Relaxed surfaces of InPd (Pm-3m)

Miller indices refer to the conventional cell with roughly a = 3.3 Å. A slab's termination, or an adsorbate's site, needn't be the most stable one. Unless it was free, the lattice is the bulk crystal's, which may come from another functional.

A (110) slab (7 In and 7 Pd atoms), relaxed in r2SCAN:
14
Lattice="3.2673 0 0 0 4.6206 0 0 0 28.2018" pbc="T T F"
In 0 2.31 7.029
Pd 1.634 0 7.288
In 0 0 9.463
Pd 1.634 2.31 9.564
Pd 1.634 0 11.782
In 0 2.31 11.813
In 0 0 14.101
Pd 1.634 2.31 14.101
Pd 1.634 0 16.42
In 0 2.31 16.389
Pd 1.634 2.31 18.638
In 0 0 18.739
Pd 1.634 0 20.914
In 0 2.31 21.173

A (211) slab (24 In and 24 Pd atoms), relaxed in r2SCAN:
48
Lattice="5.6591 0 0 0 9.2412 0 0 0 30.3463" pbc="T T F"
In 3.862 0 7.271
Pd 0.985 0 7.577
In 1.991 2.377 8.341
In 1.991 6.864 8.341
Pd 4.809 2.205 8.667
Pd 4.809 7.036 8.667
In 0.063 4.621 9.554
Pd 2.919 4.621 9.694
In 0.019 0 10.047
Pd 2.831 0 10.052
Pd 0.992 2.388 11.158
In 3.792 2.351 11.176
Pd 0.992 6.853 11.158
In 3.792 6.89 11.176
In 1.982 4.621 12.435
Pd 4.843 4.621 12.419
In 1.802 0 12.584
Pd 4.591 0 12.649
In 5.655 2.32 13.823
In 5.655 6.922 13.823
Pd 2.812 2.309 13.851
Pd 2.812 6.932 13.851
Pd 1.041 4.621 15.118
In 3.85 4.621 15.086
Pd 0.845 0 15.229
In 3.695 0 15.261
In 1.89 2.301 16.523
Pd 4.734 2.311 16.495
In 1.89 6.94 16.523
Pd 4.734 6.93 16.495
Pd 2.955 4.621 17.697
In 0.085 4.621 17.762
Pd 2.702 0 17.927
In 5.563 0 17.911
Pd 0.895 2.233 19.188
In 3.753 2.27 19.171
Pd 0.895 7.009 19.188
In 3.753 6.972 19.171
In 1.867 4.621 20.3
Pd 4.714 4.621 20.295
Pd 4.627 0 20.652
In 1.823 0 20.792
Pd 2.736 2.416 21.679
Pd 2.736 6.825 21.679
In 5.555 2.243 22.005
In 5.555 6.998 22.005
Pd 0.901 4.621 22.769
In 3.684 4.621 23.075

A (221) slab (28 In and 28 Pd atoms), relaxed in r2SCAN:
56
Lattice="7.3058 0 0 -2.9223 8.767 0 0 0 29.5872" pbc="T T F"
In -2.871 8.76 7.348
In 3.079 0.98 8.048
Pd 0.873 2.561 8.042
Pd -0.667 7.163 7.985
In 1.378 5.289 8.098
Pd 2.173 7.943 8.754
Pd 3.482 3.587 8.954
In 4.367 6.19 9.125
In 5.769 2.017 9.167
Pd -0.773 4.616 9.844
Pd 0.799 0.256 10.05
In 0.025 7.297 10.501
In 1.418 2.919 10.589
Pd 3.663 1.224 11.016
Pd 2.225 5.602 10.951
In 2.927 8.281 11.408
In 4.398 3.9 11.53
Pd 5.102 6.591 12.044
Pd 6.514 2.163 12.096
In -0.028 4.862 12.571
In 1.486 0.494 12.692
Pd 2.198 3.183 13.249
Pd 0.779 7.542 13.162
In 4.371 1.461 13.713
In 2.937 5.834 13.65
Pd 3.63 8.494 14.172
Pd 5.12 4.143 14.317
In -0.015 2.422 14.812
In -1.446 6.832 14.775
Pd 0.725 5.111 15.27
Pd 2.215 0.76 15.415
In 2.907 3.42 15.937
In 1.474 7.793 15.875
Pd 3.647 6.072 16.338
Pd 5.066 1.712 16.426
In 4.359 8.76 16.895
In -1.433 4.392 17.016
Pd 0.743 2.663 17.543
Pd -0.669 7.091 17.491
In 1.447 5.354 18.057
In 2.917 0.973 18.179
Pd 3.62 3.652 18.636
Pd 2.181 8.03 18.572
In 4.427 6.335 18.999
In 5.819 1.957 19.086
Pd 0.662 0.231 19.537
Pd -0.688 4.639 19.743
In 0.075 7.237 20.42
In 1.478 3.064 20.462
Pd 2.363 5.667 20.633
Pd 3.671 1.311 20.834
In 4.467 3.965 21.489
Pd 4.971 6.693 21.545
In 2.766 8.274 21.539
Pd 6.511 2.091 21.602
In 1.41 0.494 22.24

A (111) slab (16 In and 16 Pd atoms), relaxed in r2SCAN:
32
Lattice="4.6206 0 0 0 8.0031 0 0 0 29.4308" pbc="T T F"
Pd 0 -0.001 7.583
In 0 2.659 7.993
In 2.31 6.653 7.962
Pd 0 5.32 9.001
Pd 2.31 1.322 9.066
In 2.31 4.023 9.838
In 0 7.963 10.164
Pd 0 2.713 10.852
Pd 2.31 6.601 10.993
In 2.31 1.354 11.824
In 0 5.297 11.87
Pd 2.31 3.997 12.89
Pd 0 7.981 12.937
In 0 2.677 13.716
In 2.31 6.648 13.747
Pd 2.31 1.355 14.634
Pd 0 5.315 14.797
In 0 0.021 15.684
In 2.31 3.992 15.715
Pd 0 2.672 16.541
Pd 2.31 6.691 16.493
In 2.31 1.372 17.561
In 0 5.315 17.607
Pd 0 0.068 18.438
Pd 2.31 3.957 18.579
In 2.31 6.709 19.266
In 0 2.647 19.592
Pd 2.31 1.349 20.429
Pd 0 5.348 20.365
In 2.31 4.011 21.438
In 0 0.017 21.469
Pd 2.31 6.67 21.848
